Relaxed crystal structures

Ba2Cu2O5 (Pna21), relaxed in r2SCAN+U:
{"group": "Pna2_1", "cell": {"a": 10.572, "b": 4.117, "c": 13.934}, "sites": [["Ba", "4a", 0.0429, 0.1779, 0], ["Ba", "4a", 0.2095, 0.1666, 0.3225], ["Cu", "4a", 0.0125, 0.3445, 0.7082], ["Cu", "4a", 0.2343, 0.1527, 0.6188], ["O", "4a", 0.0442, 0.6591, 0.3315], ["O", "4a", 0.0823, 0.3313, 0.5865], ["O", "4a", 0.1256, 0.4331, 0.1624], ["O", "4a", 0.1632, 0.1571, 0.7406], ["O", "4a", 0.2085, 0.6675, 0.9962]]}

Cu4GeO4 (I-4m2), relaxed in r2SCAN+U:
{"group": "I-4m2", "cell": {"a": 8.266, "c": 3.686}, "sites": [["Cu", "8g", 0.1686, 0.1686, 0], ["Ge", "2c", 0, 0.5, 0.25], ["O", "8i", 0.3158, 0, 0.9894]]}

TlCuO (Cmcm), relaxed in r2SCAN+U:
{"group": "Cmcm", "cell": {"a": 5.705, "b": 8.104, "c": 4.936}, "sites": [["Tl", "4c", 0, 0.3372, 0.25], ["Cu", "4a", 0, 0, 0], ["O", "4c", 0, 0.8323, 0.25]]}

TlCuO (P21/m), relaxed in r2SCAN+U:
{"group": "P2_1/m", "cell": {"a": 4.863, "b": 4.92, "c": 5.054, "beta": 105.02}, "sites": [["Tl", "2e", 0.3319, 0.25, 0.6507], ["Cu", "2a", 0, 0, 0], ["O", "2e", 0.9377, 0.25, 0.2491]]}

KTl3Cu4O4 (Cm), relaxed in r2SCAN+U:
{"group": "Im", "cell": {"a": 8.534, "b": 8.929, "c": 5.986, "beta": 89.03}, "sites": [["K", "2a", 0.295, 0, 0.975], ["Tl", "2a", 0.7061, 0, 0.921], ["Tl", "4b", 0.0106, 0.291, 0.9317], ["Cu", "4b", 0.3613, 0.3572, 0.9178], ["Cu", "4b", 0.6553, 0.356, 0.9786], ["O", "2a", 0.3089, 0, 0.4403], ["O", "2a", 0.7179, 0, 0.3246], ["O", "4b", 0.0006, 0.2861, 0.5173]]}

RbTlCu2O2 (P-4m2), relaxed in r2SCAN+U:
{"group": "P-4m2", "cell": {"a": 9.038, "c": 6.001}, "sites": [["Tl", "4j", 0.1985, 0, 0.7566], ["Rb", "4k", 0.2903, 0.5, 0.2625], ["Cu", "8l", 0.3525, 0.1366, 0.2169], ["O", "4j", 0.2006, 0, 0.1707], ["O", "4k", 0.2723, 0.5, 0.7501]]}

KTl3Cu4O4 (C2), relaxed in r2SCAN+U:
{"group": "C2", "cell": {"a": 12.525, "b": 12.396, "c": 5.934, "beta": 90.57}, "sites": [["K", "4c", 0.1497, 0.144, 0.0057], ["Tl", "4c", 0.3494, 0.3475, 0.0002], ["Tl", "4c", 0.1473, 0.345, 0.5001], ["Tl", "4c", 0.3563, 0.1334, 0.4798], ["Cu", "2b", 0, 0.1338, 0.5], ["Cu", "2b", 0, 0.8414, 0.5], ["Cu", "4c", 0.145, 0.9878, 0.5229], ["Cu", "2a", 0, 0.3552, 0], ["Cu", "2a", 0, 0.6451, 0], ["Cu", "4c", 0.1426, 0.4985, 0.0234], ["O", "4c", 0.1458, 0.1341, 0.4691], ["O", "4c", 0.3574, 0.3418, 0.4115], ["O", "4c", 0.1419, 0.3525, 0.0882], ["O", "4c", 0.3552, 0.1432, 0.0574]]}
